Relaxed structures from a DFT study of an adlayer of AlF on Al/Rh-terminated RhAl(110)

They can include metastable forms and reference structures, such as a clean host or a free molecule. Learned potentials proposed many of the starting structures, and made any amorphous part.

A slab (Al33FRh32), relaxed in rev-vdW-DF2 with the first 32 atoms held:
66
Lattice="10.3569 0 0 -3.4523 9.7646 0 0 0 25" pbc="T T F"
Rh 0.863 1.221 6
Al 3.452 1.221 6
Rh 6.042 1.221 6
Al 8.631 1.221 6
Al 0 3.662 6
Rh 2.589 3.662 6
Al 5.178 3.662 6
Rh 7.768 3.662 6
Rh -0.863 6.103 6
Al 1.726 6.103 6
Rh 4.315 6.103 6
Al 6.905 6.103 6
Al -1.726 8.544 6
Rh 0.863 8.544 6
Al 3.452 8.544 6
Rh 6.042 8.544 6
Al 0 0 8.114
Rh 2.589 0 8.114
Al 5.178 0 8.114
Rh 7.768 0 8.114
Rh -0.863 2.441 8.114
Al 1.726 2.441 8.114
Rh 4.315 2.441 8.114
Al 6.905 2.441 8.114
Al -1.726 4.882 8.114
Rh 0.863 4.882 8.114
Al 3.452 4.882 8.114
Rh 6.042 4.882 8.114
Rh -2.589 7.324 8.114
Al 0 7.324 8.114
Rh 2.589 7.324 8.114
Al 5.179 7.324 8.114
Rh 0.848 1.226 10.194
Al 3.458 1.216 10.242
Rh 6.047 1.216 10.185
Rh 7.778 3.649 10.194
Rh 2.577 3.672 10.194
Al 5.178 3.661 10.242
Rh -0.849 6.095 10.194
Rh 4.308 6.105 10.185
Al 6.899 6.106 10.242
Al -1.727 8.544 10.242
Rh 0.867 8.538 10.185
Rh 6.036 8.548 10.185
Al 8.623 1.209 10.251
Al -0.001 3.661 10.261
Al 1.734 6.114 10.251
Al 3.452 8.543 10.256
Rh 4.336 2.44 12.241
Rh 6.022 4.885 12.241
Rh 7.76 7.343 12.241
Rh -0.854 9.747 12.241
Rh 7.773 0.008 12.265
Rh -0.848 2.462 12.327
Rh 0.846 4.86 12.329
Rh 2.585 7.316 12.266
Al 5.178 0.002 12.437
Al 1.785 2.4 12.371
Al 8.572 4.924 12.373
Al 5.18 7.323 12.437
Al 0.003 0.015 12.477
Al 6.918 2.448 12.475
Al 3.439 4.875 12.474
Al -0.002 7.31 12.475
Al -0.002 3.662 14.266
F 0 3.661 15.923

A slab (Al36F4Rh32), relaxed in rev-vdW-DF2 with the first 32 atoms held:
72
Lattice="10.3569 0 0 -3.4523 9.7646 0 0 0 25" pbc="T T F"
Rh 0.863 1.221 6
Al 3.452 1.221 6
Rh 6.042 1.221 6
Al 8.631 1.221 6
Al 0 3.662 6
Rh 2.589 3.662 6
Al 5.178 3.662 6
Rh 7.768 3.662 6
Rh -0.863 6.103 6
Al 1.726 6.103 6
Rh 4.315 6.103 6
Al 6.905 6.103 6
Al -1.726 8.544 6
Rh 0.863 8.544 6
Al 3.452 8.544 6
Rh 6.042 8.544 6
Al 0 0 8.114
Rh 2.589 0 8.114
Al 5.178 0 8.114
Rh 7.768 0 8.114
Rh -0.863 2.441 8.114
Al 1.726 2.441 8.114
Rh 4.315 2.441 8.114
Al 6.905 2.441 8.114
Al -1.726 4.882 8.114
Rh 0.863 4.882 8.114
Al 3.452 4.882 8.114
Rh 6.042 4.882 8.114
Rh -2.589 7.324 8.114
Al 0 7.324 8.114
Rh 2.589 7.324 8.114
Al 5.179 7.324 8.114
Rh 0.863 1.221 10.201
Al 3.444 1.223 10.236
Rh 6.042 1.221 10.232
Al 8.639 1.218 10.236
Rh 2.619 3.641 10.219
Al 0.006 3.688 10.242
Al 5.173 3.669 10.236
Rh 7.767 3.661 10.196
Rh -0.863 6.103 10.183
Al 1.704 6.089 10.242
Rh 4.315 6.103 10.201
Al 6.927 6.117 10.242
Al -1.732 8.518 10.242
Rh 0.863 8.544 10.196
Al 3.457 8.537 10.236
Rh 6.012 8.565 10.219
Rh 2.617 0.029 12.299
Al 6.909 2.447 12.314
Rh 9.466 2.412 12.299
Rh 6.023 4.846 12.299
Rh 0.831 4.905 12.272
Rh -2.557 7.301 12.272
Rh 2.608 7.359 12.299
Al 1.722 9.759 12.313
Al 1.641 2.49 12.394
Al 3.378 4.947 12.394
Al 5.252 7.259 12.394
Al -3.367 9.716 12.394
Rh 4.295 2.455 12.47
Al 8.618 4.864 12.516
Al 0.013 7.341 12.516
Rh 4.336 9.75 12.47
Al 3.329 1.087 14.304
Al 8.756 1.353 14.304
Al 5.262 3.823 14.304
Al 3.368 8.383 14.304
F 3.333 1.034 15.954
F 8.758 1.402 15.954
F 5.31 3.841 15.954
F 3.321 8.366 15.954

A slab (Al36F4Rh32), relaxed in rev-vdW-DF2 with the first 32 atoms held:
72
Lattice="10.3569 0 0 -3.4523 9.7646 0 0 0 25" pbc="T T F"
Rh 0.863 1.221 6
Al 3.452 1.221 6
Rh 6.042 1.221 6
Al 8.631 1.221 6
Al 0 3.662 6
Rh 2.589 3.662 6
Al 5.178 3.662 6
Rh 7.768 3.662 6
Rh -0.863 6.103 6
Al 1.726 6.103 6
Rh 4.315 6.103 6
Al 6.905 6.103 6
Al -1.726 8.544 6
Rh 0.863 8.544 6
Al 3.452 8.544 6
Rh 6.042 8.544 6
Al 0 0 8.114
Rh 2.589 0 8.114
Al 5.178 0 8.114
Rh 7.768 0 8.114
Rh -0.863 2.441 8.114
Al 1.726 2.441 8.114
Rh 4.315 2.441 8.114
Al 6.905 2.441 8.114
Al -1.726 4.882 8.114
Rh 0.863 4.882 8.114
Al 3.452 4.882 8.114
Rh 6.042 4.882 8.114
Rh -2.589 7.324 8.114
Al 0 7.324 8.114
Rh 2.589 7.324 8.114
Al 5.179 7.324 8.114
Rh 0.863 1.221 10.199
Al 3.452 1.22 10.246
Rh 6.042 1.22 10.199
Al 8.63 1.22 10.246
Al 0 3.662 10.241
Rh 2.589 3.662 10.198
Al 5.179 3.662 10.241
Rh 7.767 3.662 10.198
Rh -0.863 6.104 10.199
Al 1.726 6.104 10.246
Rh 4.315 6.104 10.199
Al 6.904 6.104 10.246
Al -1.726 8.544 10.243
Rh 0.863 8.544 10.199
Al 3.453 8.544 10.243
Rh 6.041 8.544 10.199
Rh 2.616 0.041 12.317
Rh 7.795 0.041 12.318
Rh 4.286 2.403 12.314
Rh 9.465 2.403 12.314
Rh 0.89 4.922 12.314
Rh 6.069 4.922 12.315
Rh 2.56 7.284 12.317
Rh 7.739 7.284 12.316
Al 1.655 2.491 12.412
Al 6.834 2.491 12.412
Al -1.658 4.835 12.404
Al 3.52 4.835 12.405
Al -0.07 7.374 12.415
Al 5.108 7.373 12.416
Al -3.385 9.717 12.407
Al 1.794 9.717 12.408
Al 3.452 1.226 14.275
Al 8.632 1.226 14.275
Al 1.726 6.096 14.275
Al 6.909 6.098 14.275
F 3.462 1.226 15.926
F 8.645 1.223 15.926
F 1.744 6.076 15.925
F 6.935 6.078 15.925

A slab (Al36F4Rh32), relaxed in rev-vdW-DF2 with the first 32 atoms held:
72
Lattice="10.3569 0 0 -3.4523 9.7646 0 0 0 25" pbc="T T F"
Rh 0.863 1.221 6
Al 3.452 1.221 6
Rh 6.042 1.221 6
Al 8.631 1.221 6
Al 0 3.662 6
Rh 2.589 3.662 6
Al 5.178 3.662 6
Rh 7.768 3.662 6
Rh -0.863 6.103 6
Al 1.726 6.103 6
Rh 4.315 6.103 6
Al 6.905 6.103 6
Al -1.726 8.544 6
Rh 0.863 8.544 6
Al 3.452 8.544 6
Rh 6.042 8.544 6
Al 0 0 8.114
Rh 2.589 0 8.114
Al 5.178 0 8.114
Rh 7.768 0 8.114
Rh -0.863 2.441 8.114
Al 1.726 2.441 8.114
Rh 4.315 2.441 8.114
Al 6.905 2.441 8.114
Al -1.726 4.882 8.114
Rh 0.863 4.882 8.114
Al 3.452 4.882 8.114
Rh 6.042 4.882 8.114
Rh -2.589 7.324 8.114
Al 0 7.324 8.114
Rh 2.589 7.324 8.114
Al 5.179 7.324 8.114
Rh 0.876 1.209 10.219
Al 3.459 1.218 10.239
Rh 6.022 1.232 10.19
Al 8.605 1.204 10.242
Al -0.006 3.664 10.239
Rh 2.576 3.673 10.219
Al 5.204 3.679 10.242
Rh 7.787 3.65 10.19
Rh -0.85 6.091 10.219
Al 1.732 6.1 10.239
Rh 4.296 6.114 10.19
Al 6.879 6.086 10.242
Al -1.732 8.547 10.239
Rh 6.061 8.533 10.19
Rh 0.85 8.555 10.219
Al 3.478 8.561 10.242
Rh 7.768 0 12.262
Al 1.726 2.441 12.311
Rh 4.315 2.393 12.309
Rh -0.863 2.489 12.309
Rh 6.042 4.882 12.262
Al 0 7.324 12.311
Rh 2.589 7.276 12.308
Rh -2.589 7.371 12.308
Al 10.28 0.057 12.4
Al 3.529 4.826 12.4
Al 8.554 4.939 12.4
Al 1.803 9.708 12.399
Rh 2.589 0 12.461
Al 6.905 2.441 12.511
Rh 0.863 4.882 12.461
Al 5.179 7.324 12.511
Al 3.566 1.351 14.306
Al -0.113 3.53 14.306
Al 1.839 6.235 14.306
Al -1.839 8.412 14.306
F 3.542 1.404 15.956
F -0.084 3.473 15.956
F 1.812 6.292 15.956
F -1.809 8.352 15.955

A slab (Al36F4Rh32), relaxed in rev-vdW-DF2 with the first 32 atoms held:
72
Lattice="10.3569 0 0 -3.4523 9.7646 0 0 0 25" pbc="T T F"
Rh 0.863 1.221 6
Al 3.452 1.221 6
Rh 6.042 1.221 6
Al 8.631 1.221 6
Al 0 3.662 6
Rh 2.589 3.662 6
Al 5.178 3.662 6
Rh 7.768 3.662 6
Rh -0.863 6.103 6
Al 1.726 6.103 6
Rh 4.315 6.103 6
Al 6.905 6.103 6
Al -1.726 8.544 6
Rh 0.863 8.544 6
Al 3.452 8.544 6
Rh 6.042 8.544 6
Al 0 0 8.114
Rh 2.589 0 8.114
Al 5.178 0 8.114
Rh 7.768 0 8.114
Rh -0.863 2.441 8.114
Al 1.726 2.441 8.114
Rh 4.315 2.441 8.114
Al 6.905 2.441 8.114
Al -1.726 4.882 8.114
Rh 0.863 4.882 8.114
Al 3.452 4.882 8.114
Rh 6.042 4.882 8.114
Rh -2.589 7.324 8.114
Al 0 7.324 8.114
Rh 2.589 7.324 8.114
Al 5.179 7.324 8.114
Rh 0.883 1.207 10.189
Al 3.447 1.22 10.238
Rh 6.023 1.245 10.224
Al 8.65 1.232 10.234
Rh 2.632 3.638 10.219
Al 0 3.662 10.24
Rh 7.725 3.686 10.22
Rh -0.883 6.117 10.189
Al 1.707 6.092 10.234
Rh 4.334 6.078 10.224
Al 6.911 6.104 10.238
Al -1.726 8.544 10.231
Rh 0.855 8.542 10.196
Al 3.452 8.544 10.233
Rh 6.05 8.547 10.196
Al 5.178 3.662 10.267
Rh 9.497 2.419 12.243
Rh 0.86 4.906 12.243
Rh 2.591 0.027 12.309
Al 5.188 7.332 12.303
Rh 7.767 7.298 12.308
Rh 2.593 7.354 12.309
Rh 4.312 9.735 12.309
Al 1.717 9.757 12.303
Al 6.981 2.382 12.416
Al 1.649 2.488 12.389
Al -1.649 4.836 12.389
Al 3.377 4.942 12.415
Rh 4.307 2.451 12.477
Rh 6.051 4.873 12.478
Al 0.003 7.331 12.522
Al 6.902 9.758 12.522
Al 3.453 8.544 14.247
Al 3.311 1.055 14.31
Al 7.046 6.271 14.31
Al 5.179 3.661 14.378
F 3.449 8.545 15.9
F 3.315 0.986 15.959
F 5.174 3.664 16.027
F 7.043 6.342 15.959

A slab (Al38F6Rh32), relaxed in rev-vdW-DF2 with the first 32 atoms held:
76
Lattice="10.3569 0 0 -3.4523 9.7646 0 0 0 25" pbc="T T F"
Rh 0.863 1.221 6
Al 3.452 1.221 6
Rh 6.042 1.221 6
Al 8.631 1.221 6
Al 0 3.662 6
Rh 2.589 3.662 6
Al 5.178 3.662 6
Rh 7.768 3.662 6
Rh -0.863 6.103 6
Al 1.726 6.103 6
Rh 4.315 6.103 6
Al 6.905 6.103 6
Al -1.726 8.544 6
Rh 0.863 8.544 6
Al 3.452 8.544 6
Rh 6.042 8.544 6
Al 0 0 8.114
Rh 2.589 0 8.114
Al 5.178 0 8.114
Rh 7.768 0 8.114
Rh -0.863 2.441 8.114
Al 1.726 2.441 8.114
Rh 4.315 2.441 8.114
Al 6.905 2.441 8.114
Al -1.726 4.882 8.114
Rh 0.863 4.882 8.114
Al 3.452 4.882 8.114
Rh 6.042 4.882 8.114
Rh -2.589 7.324 8.114
Al 0 7.324 8.114
Rh 2.589 7.324 8.114
Al 5.179 7.324 8.114
Al 3.444 1.22 10.25
Rh 6.017 1.214 10.2
Al 8.656 1.227 10.208
Al 0.008 3.662 10.25
Al 5.153 3.655 10.208
Rh 7.792 3.669 10.2
Rh -0.857 6.11 10.233
Rh 4.299 6.079 10.189
Al 6.928 6.121 10.218
Rh 0.856 8.537 10.233
Al 3.428 8.526 10.218
Rh 6.058 8.568 10.189
Rh 0.849 1.229 10.253
Rh 2.603 3.654 10.253
Al 1.721 6.119 10.271
Al -1.722 8.528 10.272
Al 6.904 2.442 12.133
Al 5.178 7.324 12.125
Rh 7.793 0.016 12.318
Al 1.726 2.441 12.34
Rh 6.016 4.867 12.318
Al 8.609 4.897 12.344
Al 1.747 9.751 12.344
Rh 2.628 0.028 12.361
Rh 0.823 4.855 12.36
Rh 7.717 7.261 12.421
Rh 2.639 7.386 12.421
Rh 9.463 2.403 12.526
Rh 4.346 2.48 12.526
Al 3.388 4.938 12.45
Al 0 7.324 12.512
Al -3.389 9.709 12.451
Al 3.394 1.105 14.329
Al 8.15 1.347 14.345
Al 5.657 3.537 14.344
Al 0.058 3.779 14.329
Al 6.488 6.293 14.318
Al 3.867 8.356 14.317
F 6.904 2.442 15.187
F 5.178 7.325 15.162
F 6.058 4.897 15.537
F 4.294 9.751 15.537
F 3.513 1.11 15.994
F -0.06 3.773 15.994

A slab (Al38F6Rh32), relaxed in rev-vdW-DF2 with the first 32 atoms held:
76
Lattice="10.3569 0 0 -3.4523 9.7646 0 0 0 25" pbc="T T F"
Rh 0.863 1.221 6
Al 3.452 1.221 6
Rh 6.042 1.221 6
Al 8.631 1.221 6
Al 0 3.662 6
Rh 2.589 3.662 6
Al 5.178 3.662 6
Rh 7.768 3.662 6
Rh -0.863 6.103 6
Al 1.726 6.103 6
Rh 4.315 6.103 6
Al 6.905 6.103 6
Al -1.726 8.544 6
Rh 0.863 8.544 6
Al 3.452 8.544 6
Rh 6.042 8.544 6
Al 0 0 8.114
Rh 2.589 0 8.114
Al 5.178 0 8.114
Rh 7.768 0 8.114
Rh -0.863 2.441 8.114
Al 1.726 2.441 8.114
Rh 4.315 2.441 8.114
Al 6.905 2.441 8.114
Al -1.726 4.882 8.114
Rh 0.863 4.882 8.114
Al 3.452 4.882 8.114
Rh 6.042 4.882 8.114
Rh -2.589 7.324 8.114
Al 0 7.324 8.114
Rh 2.589 7.324 8.114
Al 5.179 7.324 8.114
Rh 6.028 1.201 10.188
Al 8.648 1.23 10.203
Al 5.146 3.65 10.221
Rh 2.587 3.658 10.236
Rh 7.795 3.673 10.2
Rh 4.302 6.084 10.188
Al 6.922 6.113 10.203
Rh 0.861 8.54 10.236
Al 3.42 8.532 10.221
Rh 6.069 8.555 10.2
Rh 0.854 1.235 10.252
Al 3.454 1.227 10.266
Al 0.012 3.655 10.255
Rh -0.872 6.117 10.252
Al 1.728 6.11 10.266
Al -1.714 8.537 10.255
Al 6.894 2.445 12.129
Al 5.168 7.327 12.129
Rh 7.769 0.021 12.318
Rh 6.043 4.903 12.318
Al 5.125 0.043 12.444
Al 10.348 0.002 12.351
Al 1.812 2.388 12.415
Rh 4.373 2.515 12.415
Rh 0.838 4.819 12.359
Al 3.399 4.926 12.444
Al 8.622 4.885 12.351
Al 0.085 7.27 12.415
Rh 2.647 7.397 12.415
Rh -0.888 9.701 12.359
Rh 9.459 2.408 12.528
Rh 7.733 7.29 12.528
Al 8.132 1.353 14.344
Al 5.579 3.482 14.318
Al 0.084 3.747 14.337
Al 6.406 6.236 14.344
Al 3.853 8.364 14.318
Al -1.643 8.629 14.337
F 6.875 2.425 15.177
F 5.149 7.308 15.177
F 6.023 4.865 15.537
F 4.297 9.747 15.537
F -0.019 3.752 16.003
F -1.745 8.634 16.003

A slab (Al38F6Rh32), relaxed in rev-vdW-DF2 with the first 32 atoms held:
76
Lattice="10.3569 0 0 -3.4523 9.7646 0 0 0 25" pbc="T T F"
Rh 0.863 1.221 6
Al 3.452 1.221 6
Rh 6.042 1.221 6
Al 8.631 1.221 6
Al 0 3.662 6
Rh 2.589 3.662 6
Al 5.178 3.662 6
Rh 7.768 3.662 6
Rh -0.863 6.103 6
Al 1.726 6.103 6
Rh 4.315 6.103 6
Al 6.905 6.103 6
Al -1.726 8.544 6
Rh 0.863 8.544 6
Al 3.452 8.544 6
Rh 6.042 8.544 6
Al 0 0 8.114
Rh 2.589 0 8.114
Al 5.178 0 8.114
Rh 7.768 0 8.114
Rh -0.863 2.441 8.114
Al 1.726 2.441 8.114
Rh 4.315 2.441 8.114
Al 6.905 2.441 8.114
Al -1.726 4.882 8.114
Rh 0.863 4.882 8.114
Al 3.452 4.882 8.114
Rh 6.042 4.882 8.114
Rh -2.589 7.324 8.114
Al 0 7.324 8.114
Rh 2.589 7.324 8.114
Al 5.179 7.324 8.114
Rh 6.01 1.213 10.192
Al 8.664 1.24 10.209
Rh 2.625 3.631 10.249
Al 5.161 3.658 10.204
Rh 7.783 3.685 10.188
Rh -0.898 6.133 10.248
Rh 4.3 6.079 10.188
Al 6.923 6.106 10.204
Al 3.42 8.524 10.209
Rh 6.074 8.552 10.193
Rh 0.895 1.209 10.262
Al 3.446 1.228 10.259
Al 0.015 3.672 10.268
Al 1.711 6.091 10.267
Al -1.72 8.536 10.258
Rh 0.831 8.555 10.261
Al 6.916 2.441 12.12
Al 5.168 7.323 12.12
Rh 7.768 0 12.288
Rh 0.863 4.882 12.289
Rh 6.041 4.882 12.326
Al 1.753 9.758 12.348
Al 10.332 0.005 12.351
Rh 9.435 2.379 12.405
Al 1.639 2.503 12.426
Al -1.665 4.82 12.447
Al 3.392 4.944 12.447
Al 0.088 7.26 12.424
Rh 2.648 7.385 12.404
Rh 4.343 2.479 12.519
Rh 7.742 7.283 12.519
Rh -0.861 9.762 12.523
Al 8.231 1.382 14.303
Al 5.684 3.518 14.34
Al 6.399 6.248 14.338
Al 3.85 8.383 14.302
Al 3.454 1.285 14.387
Al -1.722 8.474 14.389
F 6.943 2.451 15.164
F 5.141 7.315 15.163
F 7.765 -0.001 15.491
F 6.045 4.885 15.564
F 3.606 1.332 16.049
F -1.875 8.42 16.051

A slab (Al38F6Rh32), relaxed in rev-vdW-DF2 with the first 32 atoms held:
76
Lattice="10.3569 0 0 -3.4523 9.7646 0 0 0 25" pbc="T T F"
Rh 0.863 1.221 6
Al 3.452 1.221 6
Rh 6.042 1.221 6
Al 8.631 1.221 6
Al 0 3.662 6
Rh 2.589 3.662 6
Al 5.178 3.662 6
Rh 7.768 3.662 6
Rh -0.863 6.103 6
Al 1.726 6.103 6
Rh 4.315 6.103 6
Al 6.905 6.103 6
Al -1.726 8.544 6
Rh 0.863 8.544 6
Al 3.452 8.544 6
Rh 6.042 8.544 6
Al 0 0 8.114
Rh 2.589 0 8.114
Al 5.178 0 8.114
Rh 7.768 0 8.114
Rh -0.863 2.441 8.114
Al 1.726 2.441 8.114
Rh 4.315 2.441 8.114
Al 6.905 2.441 8.114
Al -1.726 4.882 8.114
Rh 0.863 4.882 8.114
Al 3.452 4.882 8.114
Rh 6.042 4.882 8.114
Rh -2.589 7.324 8.114
Al 0 7.324 8.114
Rh 2.589 7.324 8.114
Al 5.179 7.324 8.114
Rh 0.86 1.217 10.224
Al 3.447 1.216 10.245
Rh 6.016 1.214 10.206
Al 8.64 1.212 10.178
Al 0.013 3.675 10.244
Al 5.154 3.658 10.206
Rh 7.774 3.676 10.182
Rh 4.296 6.084 10.192
Al 6.928 6.121 10.218
Rh 0.861 8.534 10.237
Al 3.432 8.533 10.235
Rh 6.06 8.565 10.19
Rh 2.597 3.664 10.267
Rh -0.846 6.104 10.253
Al 1.72 6.116 10.299
Al -1.717 8.527 10.27
Al 5.177 7.335 12.13
Al 6.914 2.438 12.15
Al 1.721 2.416 12.31
Rh 9.453 2.398 12.336
Rh 6.015 4.87 12.316
Al 8.597 4.882 12.345
Rh 2.631 0.025 12.359
Rh 7.817 0.038 12.355
Rh 0.817 4.837 12.446
Al 3.399 4.95 12.448
Rh 7.721 7.259 12.423
Rh 2.646 7.398 12.439
Al -3.388 9.715 12.439
Al 1.757 9.759 12.354
Rh 4.346 2.482 12.513
Al 0.007 7.334 12.513
Al 3.368 1.137 14.32
Al -0.019 3.509 14.274
Al 5.63 3.547 14.333
Al 6.48 6.298 14.316
Al 3.9 8.411 14.333
Al 8.269 1.438 14.431
F 6.874 2.463 15.15
F 5.194 7.349 15.174
F 9.482 2.382 15.531
F 6.029 4.904 15.538
F 7.806 0.03 15.552
F 3.394 1.194 15.992

A slab (Al40F8Rh32), relaxed in rev-vdW-DF2 with the first 32 atoms held:
80
Lattice="10.3569 0 0 -3.4523 9.7646 0 0 0 25" pbc="T T F"
Rh 0.863 1.221 6
Al 3.452 1.221 6
Rh 6.042 1.221 6
Al 8.631 1.221 6
Al 0 3.662 6
Rh 2.589 3.662 6
Al 5.178 3.662 6
Rh 7.768 3.662 6
Rh -0.863 6.103 6
Al 1.726 6.103 6
Rh 4.315 6.103 6
Al 6.905 6.103 6
Al -1.726 8.544 6
Rh 0.863 8.544 6
Al 3.452 8.544 6
Rh 6.042 8.544 6
Al 0 0 8.114
Rh 2.589 0 8.114
Al 5.178 0 8.114
Rh 7.768 0 8.114
Rh -0.863 2.441 8.114
Al 1.726 2.441 8.114
Rh 4.315 2.441 8.114
Al 6.905 2.441 8.114
Al -1.726 4.882 8.114
Rh 0.863 4.882 8.114
Al 3.452 4.882 8.114
Rh 6.042 4.882 8.114
Rh -2.589 7.324 8.114
Al 0 7.324 8.114
Rh 2.589 7.324 8.114
Al 5.179 7.324 8.114
Rh 0.872 1.193 10.211
Al 3.464 1.208 10.227
Rh 6.034 1.204 10.208
Al 8.641 1.226 10.204
Al -0.012 3.675 10.227
Rh 2.58 3.689 10.211
Al 5.169 3.656 10.204
Rh 7.776 3.678 10.208
Rh 4.284 6.1 10.219
Al 6.916 6.099 10.222
Al 3.441 8.548 10.222
Rh 6.073 8.547 10.219
Rh -0.873 6.112 10.284
Al 1.709 6.109 10.27
Al -1.708 8.538 10.27
Rh 0.873 8.535 10.285
Al 1.726 2.441 12.144
Al 6.905 2.441 12.187
Al 5.179 7.324 12.152
Al 5.181 0.039 12.419
Rh 7.785 0.022 12.369
Al 10.346 0.015 12.356
Rh 9.49 2.427 12.391
Rh 4.319 2.455 12.391
Al 8.629 4.843 12.419
Al 3.463 4.867 12.356
Rh 6.024 4.86 12.369
Al 0 7.323 12.363
Rh 2.599 0.016 12.507
Rh 0.853 4.867 12.507
Rh 7.735 7.29 12.555
Rh 2.622 7.357 12.556
Al 2.959 1.899 14.447
Al 0.494 2.982 14.447
Al 1.696 6.075 14.395
Al 6.404 6.204 14.368
Al 3.953 8.444 14.368
Al -1.695 8.57 14.395
Al 8.301 1.457 14.45
Al 5.508 3.426 14.45
F 6.905 2.442 15.142
F 5.179 7.324 15.209
F 7.785 0.014 15.575
F 9.54 2.192 15.597
F 4.269 2.69 15.597
F 6.023 4.869 15.575
F 1.755 6.12 16.065
F -1.758 8.526 16.065

A slab (Al40F8Rh32), relaxed in rev-vdW-DF2 with the first 32 atoms held:
80
Lattice="10.3569 0 0 -3.4523 9.7646 0 0 0 25" pbc="T T F"
Rh 0.863 1.221 6
Al 3.452 1.221 6
Rh 6.042 1.221 6
Al 8.631 1.221 6
Al 0 3.662 6
Rh 2.589 3.662 6
Al 5.178 3.662 6
Rh 7.768 3.662 6
Rh -0.863 6.103 6
Al 1.726 6.103 6
Rh 4.315 6.103 6
Al 6.905 6.103 6
Al -1.726 8.544 6
Rh 0.863 8.544 6
Al 3.452 8.544 6
Rh 6.042 8.544 6
Al 0 0 8.114
Rh 2.589 0 8.114
Al 5.178 0 8.114
Rh 7.768 0 8.114
Rh -0.863 2.441 8.114
Al 1.726 2.441 8.114
Rh 4.315 2.441 8.114
Al 6.905 2.441 8.114
Al -1.726 4.882 8.114
Rh 0.863 4.882 8.114
Al 3.452 4.882 8.114
Rh 6.042 4.882 8.114
Rh -2.589 7.324 8.114
Al 0 7.324 8.114
Rh 2.589 7.324 8.114
Al 5.179 7.324 8.114
Rh 0.869 1.209 10.211
Rh 6.021 1.213 10.225
Al 8.642 1.235 10.222
Rh 2.613 3.65 10.234
Al -0.012 3.66 10.218
Rh 7.758 3.686 10.2
Rh -0.878 6.104 10.208
Rh 4.293 6.096 10.229
Al 6.915 6.114 10.219
Al -1.725 8.544 10.235
Rh 0.888 8.542 10.229
Rh 6.047 8.559 10.206
Al 3.463 1.22 10.272
Al 5.164 3.651 10.255
Al 1.729 6.101 10.254
Al 3.436 8.538 10.257
Al 1.679 2.437 12.236
Al 6.912 2.447 12.19
Al 0.008 7.314 12.229
Al 5.187 7.336 12.188
Rh 0.84 4.874 12.333
Al 0.008 0.009 12.385
Al 5.162 0.011 12.431
Rh 7.784 0.02 12.377
Rh 9.467 2.443 12.381
Al -1.72 4.874 12.409
Al 3.448 4.884 12.391
Rh 6.059 4.918 12.386
Rh -2.591 7.328 12.43
Rh -0.863 9.732 12.401
Rh 4.327 2.455 12.605
Rh 2.589 7.321 12.598
Al 5.636 3.583 14.393
Al 3.887 8.466 14.385
Al 2.665 1.452 14.456
Al 8.331 1.527 14.471
Al 1.281 5.984 14.481
Al 6.556 6.399 14.477
Al -1.396 8.219 14.499
Al 0.658 3.277 14.612
F 6.922 2.537 15.194
F -0.006 7.212 15.188
F 5.151 7.399 15.196
F 7.751 0.078 15.564
F -0.8 2.278 15.571
F 6.052 4.966 15.585
F 7.751 7.266 15.599
F -1.108 9.672 15.592

A slab (Al40F8Rh32), relaxed in rev-vdW-DF2 with the first 32 atoms held:
80
Lattice="10.3569 0 0 -3.4523 9.7646 0 0 0 25" pbc="T T F"
Rh 0.863 1.221 6
Al 3.452 1.221 6
Rh 6.042 1.221 6
Al 8.631 1.221 6
Al 0 3.662 6
Rh 2.589 3.662 6
Al 5.178 3.662 6
Rh 7.768 3.662 6
Rh -0.863 6.103 6
Al 1.726 6.103 6
Rh 4.315 6.103 6
Al 6.905 6.103 6
Al -1.726 8.544 6
Rh 0.863 8.544 6
Al 3.452 8.544 6
Rh 6.042 8.544 6
Al 0 0 8.114
Rh 2.589 0 8.114
Al 5.178 0 8.114
Rh 7.768 0 8.114
Rh -0.863 2.441 8.114
Al 1.726 2.441 8.114
Rh 4.315 2.441 8.114
Al 6.905 2.441 8.114
Al -1.726 4.882 8.114
Rh 0.863 4.882 8.114
Al 3.452 4.882 8.114
Rh 6.042 4.882 8.114
Rh -2.589 7.324 8.114
Al 0 7.324 8.114
Rh 2.589 7.324 8.114
Al 5.179 7.324 8.114
Rh 0.882 1.197 10.235
Rh 6.038 1.208 10.209
Al 8.645 1.231 10.225
Al -0.01 3.664 10.217
Rh 2.598 3.655 10.21
Al 5.17 3.66 10.23
Rh 7.765 3.681 10.207
Rh -0.886 6.111 10.2
Al 1.725 6.104 10.247
Rh 4.288 6.098 10.226
Al 6.902 6.096 10.22
Rh 0.876 8.559 10.243
Rh 6.052 8.555 10.21
Al 3.457 1.211 10.275
Al 3.437 8.541 10.256
Al -1.716 8.556 10.264
Al 6.906 2.448 12.207
Al 1.692 2.454 12.241
Al 0.013 7.313 12.21
Al 5.178 7.323 12.189
Rh 0.83 4.896 12.317
Al 0.006 0.003 12.397
Al 5.172 0.028 12.433
Rh 7.787 0.017 12.374
Rh 9.484 2.443 12.387
Rh 4.329 2.462 12.411
Al 3.44 4.88 12.381
Rh 6.033 4.891 12.423
Al 8.628 4.862 12.409
Rh 7.748 7.293 12.394
Rh 2.584 7.324 12.602
Rh -0.861 9.732 12.616
Al -1.452 8.093 14.416
Al 3.896 8.464 14.385
Al 8.375 1.517 14.466
Al 2.973 1.931 14.47
Al 5.552 3.487 14.483
Al 1.256 5.998 14.489
Al 6.51 6.333 14.478
Al 0.642 3.318 14.593
F 6.958 2.495 15.154
F -0.06 7.214 15.236
F 5.125 7.358 15.197
F 7.811 0.062 15.56
F -0.744 2.265 15.567
F 4.32 2.718 15.61
F 6.061 4.925 15.595
F 7.709 7.25 15.59
